Relaxed structures: P-3m1 SrZn2P2(0001) on F-43m ZnSe(111)A

4 cells of SrZn2P2(0001) on 4 of ZnSe(111)A, with [1-210] along [10-1]; the film is strained by −1.9% and −1.9% in the plane and +1.1% along its normal. The learned potential PET-MAD placed the film on the substrate, for up to three pairs of terminations. DFT then relaxed up to 6 Å on each side of the interface, with the rest of the substrate held and the rest of the film rigid, and the same atoms of each slab alone.

The interface (32 P, 28 Se, 16 Sr and 60 Zn atoms), relaxed in r2SCAN+rVV10:
136
Lattice="7.9828 0 0 -3.9914 6.9133 0 0 0 64" pbc="T T F"
Zn 5.972 1.14 7.263
Se -1.987 5.759 7.929
Se -0.062 2.266 8.027
Se 4.044 2.282 8.056
Se 2.007 5.814 8.061
Zn 1.977 3.442 8.793
Zn -1.993 3.614 8.977
Zn -3.844 6.835 8.979
Zn -0.131 6.833 8.982
Se 1.993 3.455 11.272
Se -1.996 3.461 11.402
Se -3.987 6.91 11.404
Se -0.004 6.912 11.408
Zn 1.996 1.152 12.176
Zn 5.987 1.152 12.176
Zn 0 4.609 12.176
Zn 3.991 4.609 12.176
Se 1.996 1.152 14.621
Se 5.987 1.152 14.621
Se 0 4.609 14.621
Se 3.991 4.609 14.621
Zn 0 2.304 15.435
Zn 3.991 2.304 15.435
Zn -1.996 5.761 15.435
Zn 1.996 5.761 15.435
Se 0 2.304 17.88
Se 3.991 2.304 17.88
Se -1.996 5.761 17.88
Se 1.996 5.761 17.88
Zn 0 0 18.694
Zn 3.991 0 18.694
Zn -1.996 3.457 18.694
Zn 1.996 3.457 18.694
Se 0 0 21.139
Se 3.991 0 21.139
Se -1.996 3.457 21.139
Se 1.996 3.457 21.139
Zn 1.996 1.152 21.953
Zn 5.987 1.152 21.953
Zn 0 4.609 21.953
Zn 3.991 4.609 21.953
Se 1.989 1.144 24.389
Se 5.998 1.144 24.389
Se 0.001 4.607 24.401
Se 3.994 4.611 24.389
Zn 3.995 2.297 25.136
Zn 0.004 2.308 25.216
Zn -1.989 5.754 25.218
Zn 1.996 5.753 25.213
Se 0.003 2.119 27.646
Se 3.996 2.275 27.6
Se 2.128 5.805 27.647
Se -2.142 5.816 27.652
Zn -1.888 3.49 28.265
Zn 1.899 3.482 28.263
Zn -0.002 6.765 28.265
Zn 0.008 2.202 30.268
Zn 4.001 2.295 30.327
Zn -2.075 5.804 30.267
Zn 2.09 5.803 30.262
P -1.973 3.455 30.8
P 1.995 3.455 30.794
P 0.011 6.889 30.799
P -3.982 6.907 31.006
Sr 0.007 4.601 32.834
Sr 2.006 1.147 32.868
Sr 5.992 1.146 32.87
Sr 3.998 4.599 32.867
P 0.005 2.303 34.823
P 3.996 2.299 34.828
P -1.988 5.753 34.823
P 1.997 5.753 34.823
Zn -1.989 3.45 35.505
Zn 2.003 3.45 35.505
Zn -3.984 6.906 35.505
Zn 0.007 6.906 35.505
Zn 0.007 2.297 37.35
Zn 3.999 2.297 37.35
Zn -1.989 5.754 37.35
Zn 2.003 5.754 37.35
P -1.989 3.45 38.033
P 2.003 3.45 38.033
P -3.984 6.907 38.033
P 0.007 6.907 38.033
Sr 2.003 1.145 40.007
Sr 5.994 1.145 40.007
Sr 0.007 4.602 40.007
Sr 3.999 4.602 40.007
P 0.007 2.297 41.982
P 3.998 2.297 41.982
P -1.989 5.754 41.982
P 2.003 5.754 41.982
Zn -1.989 3.45 42.665
Zn 2.003 3.45 42.665
Zn -3.984 6.906 42.665
Zn 0.007 6.906 42.665
Zn 0.007 2.297 44.509
Zn 3.999 2.297 44.509
Zn -1.989 5.754 44.509
Zn 2.003 5.754 44.509
P -1.989 3.45 45.192
P 2.003 3.45 45.192
P -3.984 6.907 45.192
P 0.007 6.907 45.192
Sr 2.003 1.145 47.167
Sr 5.994 1.145 47.167
Sr 0.007 4.602 47.167
Sr 3.999 4.602 47.167
P 0.007 2.297 49.142
P 3.998 2.297 49.142
P -1.989 5.754 49.142
P 2.003 5.754 49.142
Zn -1.989 3.45 49.825
Zn 2.003 3.45 49.825
Zn -3.984 6.906 49.825
Zn 0.007 6.906 49.825
Zn 0.007 2.297 51.669
Zn 3.999 2.297 51.669
Zn -1.989 5.754 51.669
Zn 2.003 5.754 51.669
P -1.989 3.45 52.347
P 2.003 3.45 52.347
P -3.984 6.906 52.347
P 0.007 6.906 52.347
Sr 2.002 1.144 54.304
Sr 5.993 1.144 54.304
Sr 0.006 4.601 54.304
Sr 3.997 4.601 54.304
P 0.006 2.296 56.393
P 3.997 2.296 56.393
P -1.99 5.752 56.393
P 2.001 5.752 56.393
Zn -1.99 3.449 56.762
Zn 2.002 3.449 56.762
Zn -3.986 6.906 56.762
Zn 0.006 6.906 56.762

The strained slab of P-3m1 SrZn2P2(0001) alone (32 P, 16 Sr and 32 Zn atoms), relaxed in r2SCAN+rVV10:
80
Lattice="7.9828 0 0 -3.9914 6.9133 0 0 0 40.32" pbc="T T F"
Zn 0.016 2.293 6.98
Zn 4.008 2.293 6.98
Zn -1.979 5.75 6.98
Zn 2.012 5.75 6.98
P -1.976 3.444 7.342
P 2.015 3.444 7.342
P -3.972 6.901 7.342
P 0.019 6.901 7.342
Sr 2.01 1.142 9.425
Sr 6.002 1.142 9.426
Sr 0.015 4.599 9.426
Sr 4.006 4.599 9.425
P 0.012 2.296 11.399
P 4.003 2.296 11.399
P -1.984 5.753 11.399
P 2.008 5.753 11.399
Zn -1.981 3.447 12.078
Zn 2.01 3.447 12.078
Zn -3.977 6.904 12.078
Zn 0.015 6.904 12.078
Zn 0.015 2.295 13.923
Zn 4.006 2.295 13.923
Zn -1.981 5.752 13.923
Zn 2.01 5.752 13.923
P -1.981 3.447 14.606
P 2.01 3.447 14.606
P -3.977 6.904 14.606
P 0.015 6.904 14.606
Sr 2.01 1.143 16.58
Sr 6.002 1.143 16.58
Sr 0.015 4.599 16.58
Sr 4.006 4.599 16.58
P 0.015 2.295 18.555
P 4.006 2.295 18.555
P -1.981 5.751 18.555
P 2.01 5.751 18.555
Zn -1.981 3.447 19.238
Zn 2.01 3.447 19.238
Zn -3.977 6.904 19.238
Zn 0.015 6.904 19.238
Zn 0.015 2.295 21.082
Zn 4.006 2.295 21.082
Zn -1.981 5.752 21.082
Zn 2.01 5.752 21.082
P -1.981 3.447 21.765
P 2.01 3.447 21.765
P -3.977 6.904 21.765
P 0.015 6.904 21.765
Sr 2.01 1.143 23.74
Sr 6.002 1.143 23.74
Sr 0.015 4.599 23.74
Sr 4.006 4.599 23.74
P 0.015 2.295 25.715
P 4.006 2.295 25.715
P -1.981 5.751 25.715
P 2.01 5.751 25.715
Zn -1.981 3.447 26.398
Zn 2.01 3.447 26.398
Zn -3.977 6.904 26.398
Zn 0.015 6.904 26.398
Zn 0.015 2.295 28.242
Zn 4.006 2.295 28.242
Zn -1.981 5.752 28.242
Zn 2.01 5.752 28.242
P -1.981 3.447 28.92
P 2.01 3.447 28.92
P -3.977 6.904 28.92
P 0.015 6.904 28.92
Sr 2.009 1.142 30.877
Sr 6.001 1.142 30.877
Sr 0.014 4.598 30.877
Sr 4.005 4.598 30.877
P 0.013 2.293 32.966
P 4.005 2.293 32.966
P -1.982 5.75 32.966
P 2.009 5.75 32.966
Zn -1.982 3.446 33.335
Zn 2.009 3.446 33.335
Zn -3.978 6.903 33.335
Zn 0.013 6.903 33.335

The interface (32 P, 28 Se, 16 Sr and 60 Zn atoms), relaxed in r2SCAN+rVV10:
136
Lattice="7.9828 0 0 -3.9914 6.9133 0 0 0 64.8" pbc="T T F"
Se 3.997 2.266 6.891
Se -1.95 5.787 6.898
Se 1.966 5.786 6.893
Zn 4 0.006 7.871
Zn 2.423 3.704 7.92
Zn 5.571 3.703 7.92
Zn 3.998 6.431 7.919
Se 0.004 0.018 10.294
Se 3.994 0.002 10.32
Se 1.983 3.449 10.293
Se -1.98 3.45 10.297
Zn 2.017 1.144 11.117
Zn 5.972 1.144 11.116
Zn 0.002 4.631 11.116
Zn 3.991 4.611 11.126
Se 1.996 1.152 13.563
Se 5.987 1.152 13.563
Se 0 4.609 13.563
Se 3.991 4.609 13.563
Zn 0 2.304 14.378
Zn 3.991 2.304 14.378
Zn -1.996 5.761 14.378
Zn 1.996 5.761 14.378
Se 0 2.304 16.822
Se 3.991 2.304 16.822
Se -1.996 5.761 16.822
Se 1.996 5.761 16.822
Zn 0 0 17.637
Zn 3.991 0 17.637
Zn -1.996 3.457 17.637
Zn 1.996 3.457 17.637
Se 0 0 20.081
Se 3.991 0 20.081
Se -1.996 3.457 20.081
Se 1.996 3.457 20.081
Zn 1.996 1.152 20.896
Zn 5.987 1.152 20.896
Zn 0 4.609 20.896
Zn 3.991 4.609 20.896
Se 1.996 1.152 23.34
Se 5.987 1.152 23.34
Se 0 4.609 23.34
Se 3.991 4.609 23.34
Zn 0.001 2.296 24.003
Zn -1.995 5.757 24.148
Zn 2 5.758 24.154
Zn 3.995 2.329 24.316
Se 0.003 2.194 26.365
Se -1.936 5.674 26.605
Se 1.963 5.674 26.614
Zn 4.006 6.83 26.814
Se 3.996 2.454 26.93
Zn 4.005 0.076 27.116
Zn -1.699 3.376 27.727
Zn 1.723 3.369 27.722
Se 0.018 3.967 29.291
Zn 0.049 2.728 31.46
Zn 4.045 2.711 31.611
Zn -1.949 6.14 31.558
Zn 2.061 6.14 31.557
P 0.057 0.401 31.829
P 4.05 0.392 31.852
P -1.972 3.86 32.073
P 2.08 3.859 32.054
Sr 6.053 1.548 34.003
Sr 2.031 1.55 34.001
Sr 0.053 5.007 34.021
Sr 4.042 5.029 34.065
P 0.048 2.706 35.991
P 4.039 2.702 35.994
P -1.942 6.169 36
P 2.039 6.168 36.002
Zn 0.051 0.402 36.674
Zn 4.042 0.402 36.674
Zn -1.945 3.859 36.674
Zn 2.046 3.859 36.674
Zn 0.051 2.707 38.519
Zn 4.042 2.707 38.519
Zn -1.945 6.163 38.519
Zn 2.046 6.163 38.519
P 0.051 0.402 39.202
P 4.042 0.402 39.202
P -1.945 3.859 39.202
P 2.046 3.859 39.202
Sr 2.046 1.554 41.176
Sr 6.038 1.554 41.176
Sr 0.051 5.011 41.176
Sr 4.042 5.011 41.176
P 0.05 2.706 43.151
P 4.042 2.706 43.151
P -1.945 6.163 43.151
P 2.046 6.163 43.151
Zn 0.051 0.402 43.834
Zn 4.042 0.402 43.834
Zn -1.945 3.859 43.834
Zn 2.046 3.859 43.834
Zn 0.051 2.707 45.678
Zn 4.042 2.707 45.678
Zn -1.945 6.163 45.678
Zn 2.046 6.163 45.678
P 0.051 0.402 46.361
P 4.042 0.402 46.361
P -1.945 3.859 46.361
P 2.046 3.859 46.361
Sr 2.046 1.554 48.336
Sr 6.038 1.554 48.336
Sr 0.051 5.011 48.336
Sr 4.042 5.011 48.336
P 0.05 2.706 50.311
P 4.042 2.706 50.311
P -1.945 6.163 50.311
P 2.046 6.163 50.311
Zn 0.051 0.402 50.994
Zn 4.042 0.402 50.994
Zn -1.945 3.859 50.994
Zn 2.046 3.859 50.994
Zn 0.051 2.707 52.838
Zn 4.042 2.707 52.838
Zn -1.945 6.163 52.838
Zn 2.046 6.163 52.838
P 0.05 0.402 53.516
P 4.042 0.402 53.516
P -1.945 3.859 53.516
P 2.046 3.859 53.516
Sr 2.045 1.553 55.473
Sr 6.037 1.553 55.473
Sr 0.049 5.01 55.473
Sr 4.041 5.01 55.473
P 0.049 2.705 57.562
P 4.041 2.705 57.562
P -1.946 6.162 57.562
P 2.045 6.162 57.562
Zn 0.049 0.401 57.931
Zn 4.041 0.401 57.931
Zn -1.946 3.858 57.931
Zn 2.045 3.858 57.931
